Relaxed surfaces of FePd2Ga7 (I4/mmm)

Miller indices refer to the conventional cell with roughly a = 8.6 Å, c = 8.6 Å. A slab's termination, or an adsorbate's site, needn't be the most stable one. Unless it was free, the lattice is the bulk crystal's, which may come from another functional.

A (110) slab (4 Fe, 28 Ga and 8 Pd atoms, net moment 7.5 μB), relaxed in r2SCAN:
40
Lattice="7.5424 0 0 -2.6494 7.0618 0 0 0 26.6793" pbc="T T F"
Ga -1.325 3.531 7.439
Pd 4.21 2.384 8.205
Pd 0.683 4.678 8.205
Ga 1.66 2.386 8.459
Ga 3.233 4.676 8.459
Ga 6.078 0.922 8.865
Ga -1.185 6.14 8.865
Fe 0.67 0.967 10.161
Fe 4.224 6.095 10.161
Ga 3.241 1.173 10.273
Ga 1.652 5.889 10.273
Ga -0.051 3.383 10.355
Ga 4.944 3.678 10.355
Ga 6.288 0.826 11.815
Ga -1.395 6.236 11.815
Ga 1.625 2.306 12.215
Ga 3.268 4.756 12.215
Pd 4.189 2.321 12.365
Pd 0.704 4.741 12.365
Ga 3.771 0 13.35
Ga -1.325 3.531 13.329
Pd 5.8 1.21 14.314
Pd -0.907 5.852 14.314
Ga 0.822 1.225 14.464
Ga 4.071 5.837 14.464
Ga 3.701 2.705 14.864
Ga 1.192 4.357 14.864
Ga 2.497 0.147 16.324
Ga 2.396 6.914 16.324
Ga -0.795 2.358 16.407
Ga 5.688 4.704 16.407
Fe 1.777 2.564 16.518
Fe 3.116 4.498 16.518
Ga 3.911 2.609 17.814
Ga 0.982 4.452 17.814
Ga 0.786 1.145 18.221
Ga 4.107 5.917 18.221
Pd 5.779 1.147 18.475
Pd -0.886 5.914 18.475
Ga 3.771 0 19.24

A (110) slab (4 Fe, 28 Ga and 8 Pd atoms, net moment 7.3 μB), relaxed in r2SCAN with the first 14 atoms held:
40
Lattice="7.5424 0 0 -2.6494 7.0618 0 0 0 25.7024" pbc="T T F"
Ga 6.269 0.883 11.79
Ga -1.376 6.179 11.79
Ga 1.616 2.333 12.196
Ga 3.277 4.729 12.196
Pd 4.191 2.322 12.363
Pd 0.702 4.74 12.363
Ga 3.771 0 13.34
Ga -1.325 3.531 13.34
Pd 5.797 1.209 14.317
Pd -0.904 5.853 14.317
Ga 0.83 1.198 14.483
Ga 4.063 5.864 14.483
Ga 3.72 2.648 14.89
Ga 1.173 4.414 14.89
Ga 3.771 0 7.471
Ga -1.325 3.531 7.471
Pd 4.206 2.312 8.121
Pd 0.687 4.75 8.121
Ga 1.651 2.383 8.405
Ga 3.242 4.679 8.405
Ga 6.171 0.95 8.843
Ga -1.278 6.111 8.843
Fe 0.666 0.961 10.19
Fe 4.227 6.1 10.19
Ga 3.21 1.175 10.3
Ga -0.027 3.418 10.3
Ga 4.92 3.644 10.3
Ga 1.683 5.887 10.3
Ga 2.505 0.12 16.374
Ga -0.768 2.388 16.374
Ga 5.661 4.674 16.374
Ga 2.388 6.942 16.374
Fe 1.774 2.56 16.513
Fe 3.119 4.502 16.513
Ga 3.873 2.543 17.855
Ga 1.02 4.519 17.855
Ga 0.797 1.15 18.203
Ga 4.096 5.912 18.203
Pd 5.842 1.178 18.419
Pd -0.949 5.884 18.419

A (211) slab (6 Fe, 42 Ga and 12 Pd atoms, net moment 12.9 μB), relaxed in r2SCAN with the first 24 atoms held:
60
Lattice="7.5424 0 0 -0.2029 12.2736 0 0 0 24.9809" pbc="T T F"
Ga 2.658 0.012 10.749
Ga 7.534 0.157 10.664
Ga 1.274 3.153 10.707
Ga 1.173 9.289 10.707
Ga 3.771 4.697 11.599
Ga 3.72 7.766 11.599
Ga 5.926 2.106 11.79
Pd 5.797 6.234 11.831
Pd 3.351 2.2 11.928
Ga 5.671 10.362 11.875
Ga 0.83 6.309 11.981
Fe 3.115 10.143 12.003
Ga 4.266 0.038 13
Fe 1.778 8.478 12.978
Pd 6.841 0.113 13.15
Pd 1.745 4.147 13.053
Ga 6.765 8.259 13.106
Ga 6.712 4.241 13.191
Ga 1.325 1.65 13.382
Ga 1.173 10.855 13.382
Ga 2.438 6.336 14.231
Ga 3.822 3.195 14.274
Ga 5.104 6.191 14.316
Ga 3.72 9.332 14.274
Ga 5.553 3.725 7.729
Ga 6.802 6.091 8.083
Ga 1.22 10.673 8.064
Ga 1.391 1.574 8.197
Ga 3.057 4.073 8.172
Pd 3.285 0.008 8.299
Fe 0.528 3.933 8.383
Pd 0.655 8.183 8.529
Ga 5.822 0.118 8.627
Ga 3.148 8.134 8.581
Fe 6.852 2.204 9.375
Ga 1.678 5.98 9.422
Ga 4.272 2.085 9.533
Pd 4.271 6.028 9.481
Pd 6.694 10.293 9.489
Ga 5.848 7.98 9.62
Ga 4.106 10.292 9.57
Ga 6.338 4.426 10.265
Ga 6.301 1.921 14.715
Ga 0.824 4.262 15.448
Ga 0.787 8.329 15.411
Ga 6.588 10.641 15.361
Pd 0.825 0.32 15.5
Pd 5.741 8.328 15.492
Ga 3.418 0.367 15.558
Fe 5.787 4.143 15.606
Ga 6.817 6.23 16.354
Ga 1.745 10.487 16.4
Pd 4.238 10.438 16.452
Fe 4.568 2.414 16.598
Pd 1.811 6.339 16.681
Ga 2.039 2.274 16.809
Ga 3.705 4.773 16.783
Ga 5.837 0.256 16.898
Ga 3.673 7.948 16.917
Ga 7.085 2.622 17.251

A (101) slab (4 Fe, 28 Ga and 8 Pd atoms, net moment 9 μB), relaxed in r2SCAN with the first 16 atoms held:
40
Lattice="7.5424 0 0 2.4465 7.1346 0 0 0 25.0917" pbc="T T F"
Ga 3.923 0.109 10.281
Ga 1.376 3.676 10.281
Fe 1.981 1.415 11.12
Pd 8.447 6.033 11.248
Ga 6.968 1.289 11.34
Ga 3.48 6.173 11.34
Ga 3.923 2.802 11.815
Ga 6.421 4.586 11.815
Ga 2.641 0.187 13.276
Ga 1.033 2.438 13.276
Pd 6 2.588 13.349
Pd 4.394 4.837 13.349
Ga 5.307 0.103 13.423
Ga 1.819 4.987 13.423
Ga 3.974 2.839 14.884
Ga 6.471 4.622 14.884
Ga 7.316 3.63 7.048
Ga 5.807 5.742 7.049
Pd 6.806 1.219 7.321
Pd 3.361 6.043 7.321
Ga 4.303 1.002 7.558
Ga 2.344 3.746 7.558
Ga 1.526 1.09 8.402
Ga 8.766 6.261 8.583
Ga 5.864 2.498 9.3
Ga 4.265 4.737 9.3
Pd 6.822 4.873 9.348
Fe 3.297 2.355 9.42
Ga 6.932 1.239 15.314
Ga 3.419 6.153 15.315
Pd 1.942 1.39 15.407
Fe 8.439 6.027 15.526
Ga 8.547 3.06 16.953
Ga 5.632 7.078 16.965
Pd 3.581 2.534 17.317
Fe 7.189 5.141 17.332
Ga 5.627 0.4 17.564
Ga 2.192 5.239 17.591
Ga 6.118 2.818 17.66
Ga 4.631 4.857 17.662

A (001) slab (6 Fe, 42 Ga and 12 Pd atoms, net moment 13.5 μB), relaxed in r2SCAN:
60
Lattice="8.7676 0 0 0 8.7676 0 0 0 27.167" pbc="T T F"
Ga 6.254 2.648 7.522
Ga 7.954 0.943 8.016
Ga 1.806 1.757 8.064
Fe 4.55 4.352 8.141
Ga 7.139 7.088 8.054
Ga 1.032 7.866 8.206
Ga 2.233 4.425 9.095
Ga 4.471 6.666 9.102
Pd 5.847 0.12 9.275
Pd 0.005 3.051 9.275
Pd 0.15 5.825 9.333
Pd 3.073 8.75 9.338
Ga 4.285 2.196 9.368
Ga 6.705 4.615 9.376
Fe 4.447 4.449 10.435
Ga 1.426 1.432 10.837
Ga 7.435 1.46 10.815
Ga 7.468 7.469 10.833
Ga 1.522 7.376 10.903
Ga 0.149 4.379 11.414
Ga 4.52 8.758 11.414
Ga 3.108 3.044 12.082
Ga 5.847 3.05 12.129
Ga 3.124 5.775 12.14
Ga 5.854 5.789 12.081
Fe 0.095 0.035 12.43
Ga 2.289 0.039 13.583
Ga 6.673 0.059 13.584
Pd 4.455 1.413 13.578
Ga 0.081 2.225 13.584
Pd 1.476 4.392 13.577
Pd 7.487 4.44 13.576
Ga 0.087 6.609 13.584
Pd 4.509 7.425 13.575
Fe 0.095 0.034 14.717
Ga 5.845 3.054 15.029
Ga 3.122 5.778 15.011
Ga 3.107 3.046 15.077
Ga 5.855 5.791 15.071
Ga 0.145 4.378 15.74
Ga 4.517 8.756 15.741
Ga 1.428 1.428 16.313
Ga 7.438 1.459 16.322
Ga 1.521 7.379 16.251
Ga 7.472 7.47 16.314
Fe 4.445 4.456 16.72
Ga 4.281 2.197 17.788
Ga 6.703 4.622 17.778
Pd 0.152 5.823 17.818
Pd 3.075 8.749 17.818
Pd 5.85 0.125 17.874
Pd 0.003 3.049 17.875
Ga 2.233 4.421 18.052
Ga 4.477 6.669 18.057
Fe 4.549 4.353 19.012
Ga 1.04 7.859 18.956
Ga 7.955 0.942 19.132
Ga 1.801 1.752 19.089
Ga 7.148 7.096 19.094
Ga 6.255 2.652 19.628
